Relaxed structures from a DFT study of MoCp(CO)2 adsorbed on Mo(111)

They can include metastable forms and reference structures, such as a clean host or a free molecule. Learned potentials proposed many of the starting structures, and made any amorphous part.

A slab (C7H5Mo109O2), relaxed in rev-vdW-DF2 with the first 54 atoms held:
123
Lattice="13.3588 0 0 -6.6794 11.5691 0 0 0 27.5" pbc="T T F"
Mo 0 2.571 6
Mo 4.453 2.571 6
Mo 8.906 2.571 6
Mo -2.226 6.427 6
Mo 2.227 6.427 6
Mo 6.679 6.427 6
Mo -4.453 10.284 6
Mo 0 10.284 6
Mo 4.453 10.284 6
Mo 2.227 1.286 6.909
Mo 6.679 1.286 6.909
Mo 11.132 1.286 6.909
Mo 0 5.142 6.909
Mo 4.453 5.142 6.909
Mo 8.906 5.142 6.909
Mo -2.226 8.998 6.909
Mo 2.226 8.998 6.909
Mo 6.679 8.998 6.909
Mo 0 0 7.818
Mo 4.453 0 7.818
Mo 8.906 0 7.818
Mo -2.227 3.856 7.818
Mo 2.226 3.856 7.818
Mo 6.679 3.856 7.818
Mo -4.453 7.713 7.818
Mo 0 7.713 7.818
Mo 4.453 7.713 7.818
Mo 0 2.571 8.727
Mo 4.453 2.571 8.727
Mo 8.906 2.571 8.727
Mo -2.226 6.427 8.727
Mo 2.227 6.427 8.727
Mo 6.679 6.427 8.727
Mo -4.453 10.284 8.727
Mo 0 10.284 8.727
Mo 4.453 10.284 8.727
Mo 2.227 1.286 9.636
Mo 6.679 1.286 9.636
Mo 11.132 1.286 9.636
Mo 0 5.142 9.636
Mo 4.453 5.142 9.636
Mo 8.906 5.142 9.636
Mo -2.226 8.998 9.636
Mo 2.226 8.998 9.636
Mo 6.679 8.998 9.636
Mo 0 0 10.545
Mo 4.453 0 10.545
Mo 8.906 0 10.545
Mo -2.227 3.856 10.545
Mo 2.226 3.856 10.545
Mo 6.679 3.856 10.545
Mo -4.453 7.713 10.545
Mo 0 7.713 10.545
Mo 4.453 7.713 10.545
Mo 0.003 2.563 11.463
Mo 4.458 2.575 11.458
Mo 8.899 2.569 11.471
Mo -2.226 6.43 11.463
Mo 2.232 6.428 11.472
Mo 6.673 6.423 11.471
Mo -4.46 10.29 11.464
Mo 0.003 10.289 11.474
Mo 4.45 10.282 11.47
Mo 2.24 1.291 12.362
Mo 6.669 1.288 12.363
Mo 11.126 1.274 12.386
Mo -0.002 5.143 12.391
Mo 4.451 5.128 12.363
Mo 8.914 5.146 12.37
Mo -2.225 8.994 12.391
Mo 2.234 9 12.412
Mo 6.667 8.995 12.386
Mo 0.026 0.016 13.314
Mo 4.449 0.004 13.296
Mo 8.879 0.011 13.315
Mo -2.212 3.846 13.289
Mo 2.231 3.848 13.297
Mo 6.683 3.857 13.339
Mo -4.455 7.728 13.29
Mo 0.012 7.718 13.305
Mo 4.448 7.685 13.314
Mo 0.014 2.581 14.21
Mo 4.459 2.572 14.163
Mo 8.891 2.586 14.208
Mo 2.198 6.408 14.237
Mo 6.687 6.402 14.21
Mo -4.434 10.286 14.209
Mo -0.028 10.265 14.233
Mo -2.209 6.432 14.26
Mo 4.441 10.273 14.256
Mo 11.119 1.267 15.014
Mo 0.002 5.123 15.036
Mo 8.966 5.175 14.996
Mo -2.241 9.005 15.038
Mo 2.254 9.012 15.047
Mo 6.659 8.994 15.012
Mo 2.255 1.298 15.148
Mo 6.654 1.272 15.073
Mo 4.432 5.124 15.071
Mo 11.13 3.826 15.741
Mo 0.004 7.711 15.745
Mo 8.871 7.723 15.742
Mo 8.914 0.035 15.819
Mo 4.488 7.695 15.818
Mo 6.601 11.527 15.771
Mo 2.147 3.767 15.893
Mo -2.339 11.539 15.894
Mo 6.942 4.006 16.06
Mo 4.749 2.739 16.814
C 6.816 2.164 17.002
C 5.284 4.817 17.003
O 7.51 1.054 17.161
O 4.668 5.972 17.164
C 2.515 0.577 17.355
C 1.759 1.881 17.354
H 0.697 1.848 17.646
H -4.721 11.241 17.647
C 3.824 0.853 18.04
C 2.649 2.88 18.037
H 4.402 0.054 18.524
H 2.243 3.78 18.52
C 3.768 2.175 18.642
H 4.301 2.486 19.541

A slab (C7H5Mo109O2), relaxed in rev-vdW-DF2 with the first 54 atoms held:
123
Lattice="13.3588 0 0 -6.6794 11.5691 0 0 0 27.5" pbc="T T F"
Mo 0 2.571 6
Mo 4.453 2.571 6
Mo 8.906 2.571 6
Mo -2.226 6.427 6
Mo 2.227 6.427 6
Mo 6.679 6.427 6
Mo -4.453 10.284 6
Mo 0 10.284 6
Mo 4.453 10.284 6
Mo 2.227 1.286 6.909
Mo 6.679 1.286 6.909
Mo 11.132 1.286 6.909
Mo 0 5.142 6.909
Mo 4.453 5.142 6.909
Mo 8.906 5.142 6.909
Mo -2.226 8.998 6.909
Mo 2.226 8.998 6.909
Mo 6.679 8.998 6.909
Mo 0 0 7.818
Mo 4.453 0 7.818
Mo 8.906 0 7.818
Mo -2.227 3.856 7.818
Mo 2.226 3.856 7.818
Mo 6.679 3.856 7.818
Mo -4.453 7.713 7.818
Mo 0 7.713 7.818
Mo 4.453 7.713 7.818
Mo 0 2.571 8.727
Mo 4.453 2.571 8.727
Mo 8.906 2.571 8.727
Mo -2.226 6.427 8.727
Mo 2.227 6.427 8.727
Mo 6.679 6.427 8.727
Mo -4.453 10.284 8.727
Mo 0 10.284 8.727
Mo 4.453 10.284 8.727
Mo 2.227 1.286 9.636
Mo 6.679 1.286 9.636
Mo 11.132 1.286 9.636
Mo 0 5.142 9.636
Mo 4.453 5.142 9.636
Mo 8.906 5.142 9.636
Mo -2.226 8.998 9.636
Mo 2.226 8.998 9.636
Mo 6.679 8.998 9.636
Mo 0 0 10.545
Mo 4.453 0 10.545
Mo 8.906 0 10.545
Mo -2.227 3.856 10.545
Mo 2.226 3.856 10.545
Mo 6.679 3.856 10.545
Mo -4.453 7.713 10.545
Mo 0 7.713 10.545
Mo 4.453 7.713 10.545
Mo 0.004 2.576 11.468
Mo 4.443 2.57 11.461
Mo 8.908 2.568 11.455
Mo -2.222 6.419 11.464
Mo 2.223 6.428 11.482
Mo 6.685 6.432 11.453
Mo -4.449 10.284 11.462
Mo 0.006 10.279 11.466
Mo 4.449 10.282 11.456
Mo 4.445 5.148 12.337
Mo 2.228 1.286 12.4
Mo 6.68 1.288 12.388
Mo 11.134 1.288 12.388
Mo 0.011 5.12 12.395
Mo 8.902 5.133 12.393
Mo -2.217 8.997 12.399
Mo 2.227 8.983 12.427
Mo 6.69 9.004 12.383
Mo 6.672 3.861 13.244
Mo 0 0.008 13.285
Mo 8.901 0.002 13.288
Mo 2.24 3.879 13.304
Mo 11.122 3.852 13.299
Mo -4.432 7.705 13.297
Mo 0.003 7.678 13.314
Mo 4.466 7.715 13.269
Mo -2.213 11.563 13.296
Mo 4.454 2.571 14.21
Mo -2.231 6.439 14.232
Mo 6.696 6.426 14.225
Mo 0.03 2.57 14.288
Mo 8.876 2.594 14.258
Mo -4.455 10.278 14.263
Mo -0.008 10.281 14.276
Mo 4.466 10.296 14.252
Mo 2.223 6.442 14.412
Mo 2.246 1.253 15.028
Mo 6.683 1.329 15.011
Mo 11.123 1.289 15.005
Mo 8.865 5.123 15.037
Mo 4.543 5.166 14.994
Mo -2.201 8.992 15.037
Mo 2.235 9.048 15.047
Mo 6.73 9.023 15
Mo -0.091 5.047 15.079
Mo 8.908 0.019 15.74
Mo 13.333 0.007 15.742
Mo -4.432 7.689 15.743
Mo -2.205 11.558 15.744
Mo 2.335 3.802 15.841
Mo 11.05 3.801 15.769
Mo 0.012 7.716 15.778
Mo 4.541 7.812 15.778
Mo 6.602 3.79 15.895
C 1.45 5.663 16.567
O 0.191 5.967 17.026
C 4.508 4.515 17.089
Mo 3.301 6.092 17.338
O 5.443 3.814 17.634
H 4.516 8.812 18.242
C 4.015 7.905 18.601
H 1.843 8.494 18.557
C 2.602 7.764 18.833
H 5.717 6.528 19.113
C 4.651 6.741 19.137
C 2.379 6.515 19.475
C 3.64 5.879 19.655
H 1.41 6.103 19.743
H 3.809 4.9 20.095

A slab (C7H5Mo109O2), relaxed in rev-vdW-DF2 with the first 54 atoms held:
123
Lattice="13.3588 0 0 -6.6794 11.5691 0 0 0 27.5" pbc="T T F"
Mo 0 2.571 6
Mo 4.453 2.571 6
Mo 8.906 2.571 6
Mo -2.226 6.427 6
Mo 2.227 6.427 6
Mo 6.679 6.427 6
Mo -4.453 10.284 6
Mo 0 10.284 6
Mo 4.453 10.284 6
Mo 2.227 1.286 6.909
Mo 6.679 1.286 6.909
Mo 11.132 1.286 6.909
Mo 0 5.142 6.909
Mo 4.453 5.142 6.909
Mo 8.906 5.142 6.909
Mo -2.226 8.998 6.909
Mo 2.226 8.998 6.909
Mo 6.679 8.998 6.909
Mo 0 0 7.818
Mo 4.453 0 7.818
Mo 8.906 0 7.818
Mo -2.227 3.856 7.818
Mo 2.226 3.856 7.818
Mo 6.679 3.856 7.818
Mo -4.453 7.713 7.818
Mo 0 7.713 7.818
Mo 4.453 7.713 7.818
Mo 0 2.571 8.727
Mo 4.453 2.571 8.727
Mo 8.906 2.571 8.727
Mo -2.226 6.427 8.727
Mo 2.227 6.427 8.727
Mo 6.679 6.427 8.727
Mo -4.453 10.284 8.727
Mo 0 10.284 8.727
Mo 4.453 10.284 8.727
Mo 2.227 1.286 9.636
Mo 6.679 1.286 9.636
Mo 11.132 1.286 9.636
Mo 0 5.142 9.636
Mo 4.453 5.142 9.636
Mo 8.906 5.142 9.636
Mo -2.226 8.998 9.636
Mo 2.226 8.998 9.636
Mo 6.679 8.998 9.636
Mo 0 0 10.545
Mo 4.453 0 10.545
Mo 8.906 0 10.545
Mo -2.227 3.856 10.545
Mo 2.226 3.856 10.545
Mo 6.679 3.856 10.545
Mo -4.453 7.713 10.545
Mo 0 7.713 10.545
Mo 4.453 7.713 10.545
Mo -0.006 2.575 11.457
Mo 4.448 2.563 11.463
Mo 8.911 2.57 11.471
Mo -2.223 6.423 11.471
Mo 2.219 6.429 11.473
Mo 6.677 6.428 11.462
Mo -4.448 10.292 11.463
Mo 0.003 10.282 11.47
Mo 4.448 10.289 11.473
Mo 2.217 1.291 12.363
Mo 6.689 1.275 12.386
Mo 11.147 1.286 12.361
Mo 0.006 5.129 12.361
Mo 4.456 5.145 12.391
Mo 8.9 5.145 12.37
Mo -2.212 8.995 12.386
Mo 2.223 9 12.414
Mo 6.678 8.993 12.391
Mo 0.005 0.006 13.296
Mo 4.427 0.015 13.313
Mo 8.932 0.01 13.315
Mo 2.224 3.849 13.296
Mo 6.667 3.845 13.289
Mo -2.228 3.857 13.338
Mo -4.45 7.729 13.289
Mo 0.004 7.685 13.315
Mo 4.443 7.718 13.307
Mo -0.004 2.573 14.161
Mo 4.443 2.583 14.209
Mo 8.924 2.586 14.211
Mo -2.231 6.404 14.211
Mo 2.26 6.407 14.234
Mo -4.469 10.287 14.209
Mo 4.487 10.265 14.233
Mo 6.669 6.433 14.26
Mo 0.016 10.274 14.255
Mo 6.695 1.265 15.013
Mo 4.454 5.126 15.038
Mo 8.85 5.174 14.993
Mo -2.201 8.995 15.012
Mo 2.202 9.012 15.049
Mo 6.693 9.005 15.038
Mo 2.199 1.301 15.148
Mo 11.16 1.271 15.07
Mo 0.026 5.125 15.07
Mo 6.691 3.824 15.739
Mo -4.419 7.719 15.739
Mo 4.454 7.712 15.749
Mo 8.899 0.041 15.819
Mo -0.039 7.698 15.819
Mo -2.152 11.526 15.768
Mo 2.313 3.768 15.895
Mo -6.56 11.538 15.895
Mo 10.876 4.004 16.061
Mo -0.291 2.739 16.81
C 11.001 2.163 17.002
C -0.826 4.816 17.002
O 10.312 1.05 17.161
O -0.207 5.97 17.161
C 1.946 0.577 17.355
C 2.7 1.881 17.355
H 3.762 1.85 17.647
H -4.177 11.242 17.647
C 0.636 0.851 18.036
C 1.808 2.88 18.036
H 0.059 0.051 18.52
H 2.215 3.779 18.52
C 0.688 2.174 18.639
H 0.156 2.482 19.54

A slab (C7H5Mo109O2), relaxed in rev-vdW-DF2 with the first 54 atoms held:
123
Lattice="13.3588 0 0 -6.6794 11.5691 0 0 0 27.5" pbc="T T F"
Mo 0 2.571 6
Mo 4.453 2.571 6
Mo 8.906 2.571 6
Mo -2.226 6.427 6
Mo 2.227 6.427 6
Mo 6.679 6.427 6
Mo -4.453 10.284 6
Mo 0 10.284 6
Mo 4.453 10.284 6
Mo 2.227 1.286 6.909
Mo 6.679 1.286 6.909
Mo 11.132 1.286 6.909
Mo 0 5.142 6.909
Mo 4.453 5.142 6.909
Mo 8.906 5.142 6.909
Mo -2.226 8.998 6.909
Mo 2.226 8.998 6.909
Mo 6.679 8.998 6.909
Mo 0 0 7.818
Mo 4.453 0 7.818
Mo 8.906 0 7.818
Mo -2.227 3.856 7.818
Mo 2.226 3.856 7.818
Mo 6.679 3.856 7.818
Mo -4.453 7.713 7.818
Mo 0 7.713 7.818
Mo 4.453 7.713 7.818
Mo 0 2.571 8.727
Mo 4.453 2.571 8.727
Mo 8.906 2.571 8.727
Mo -2.226 6.427 8.727
Mo 2.227 6.427 8.727
Mo 6.679 6.427 8.727
Mo -4.453 10.284 8.727
Mo 0 10.284 8.727
Mo 4.453 10.284 8.727
Mo 2.227 1.286 9.636
Mo 6.679 1.286 9.636
Mo 11.132 1.286 9.636
Mo 0 5.142 9.636
Mo 4.453 5.142 9.636
Mo 8.906 5.142 9.636
Mo -2.226 8.998 9.636
Mo 2.226 8.998 9.636
Mo 6.679 8.998 9.636
Mo 0 0 10.545
Mo 4.453 0 10.545
Mo 8.906 0 10.545
Mo -2.227 3.856 10.545
Mo 2.226 3.856 10.545
Mo 6.679 3.856 10.545
Mo -4.453 7.713 10.545
Mo 0 7.713 10.545
Mo 4.453 7.713 10.545
Mo -0.002 2.566 11.463
Mo 4.456 2.566 11.468
Mo 8.896 2.571 11.465
Mo -2.225 6.421 11.452
Mo 2.228 6.432 11.457
Mo 6.677 6.427 11.456
Mo -4.448 10.292 11.461
Mo 0.001 10.286 11.483
Mo 4.447 10.282 11.468
Mo -2.214 9.002 12.338
Mo 2.228 1.283 12.401
Mo 6.656 1.287 12.394
Mo 11.128 1.278 12.399
Mo 0.003 5.13 12.382
Mo 4.457 5.138 12.388
Mo 8.902 5.15 12.393
Mo 2.215 9.006 12.428
Mo 6.684 8.997 12.387
Mo -4.444 7.716 13.244
Mo 8.876 0.015 13.313
Mo 11.117 3.843 13.297
Mo 2.236 3.854 13.285
Mo 6.682 3.867 13.3
Mo -0.004 7.701 13.27
Mo 4.458 7.716 13.288
Mo -2.212 11.546 13.304
Mo 6.67 11.56 13.297
Mo 8.922 2.568 14.228
Mo -2.231 6.414 14.222
Mo -4.449 10.284 14.215
Mo 4.437 2.545 14.292
Mo 0.003 2.579 14.266
Mo 2.237 6.412 14.252
Mo 6.721 6.443 14.26
Mo 4.455 10.29 14.274
Mo 0.016 10.279 14.41
Mo 2.193 1.284 15.03
Mo 11.118 1.268 15.036
Mo -0.003 5.087 15
Mo 4.466 5.148 15.006
Mo 8.914 5.187 15.037
Mo -2.248 8.906 14.996
Mo 6.718 8.973 15.01
Mo 6.645 1.409 15.076
Mo 2.266 8.966 15.05
Mo 2.248 3.873 15.74
Mo 11.109 3.853 15.743
Mo 4.472 7.701 15.741
Mo 6.663 11.553 15.742
Mo 6.672 3.959 15.769
Mo 0.046 7.58 15.78
Mo -2.326 11.502 15.842
Mo 2.231 11.562 15.78
Mo -4.469 7.812 15.896
C -0.267 11.339 16.557
O 7.304 0.707 17.023
C -2.783 9.236 17.096
Mo -0.818 9.519 17.337
O -3.853 8.78 17.648
H 0.887 7.082 18.258
H 2.01 9.535 18.527
C 0.377 7.988 18.609
C 0.994 9.271 18.817
H -1.679 7.258 19.152
C -0.943 8.058 19.156
C 0.05 10.12 19.456
C -1.147 9.377 19.659
H 0.205 11.166 19.706
H -2.066 9.748 20.105
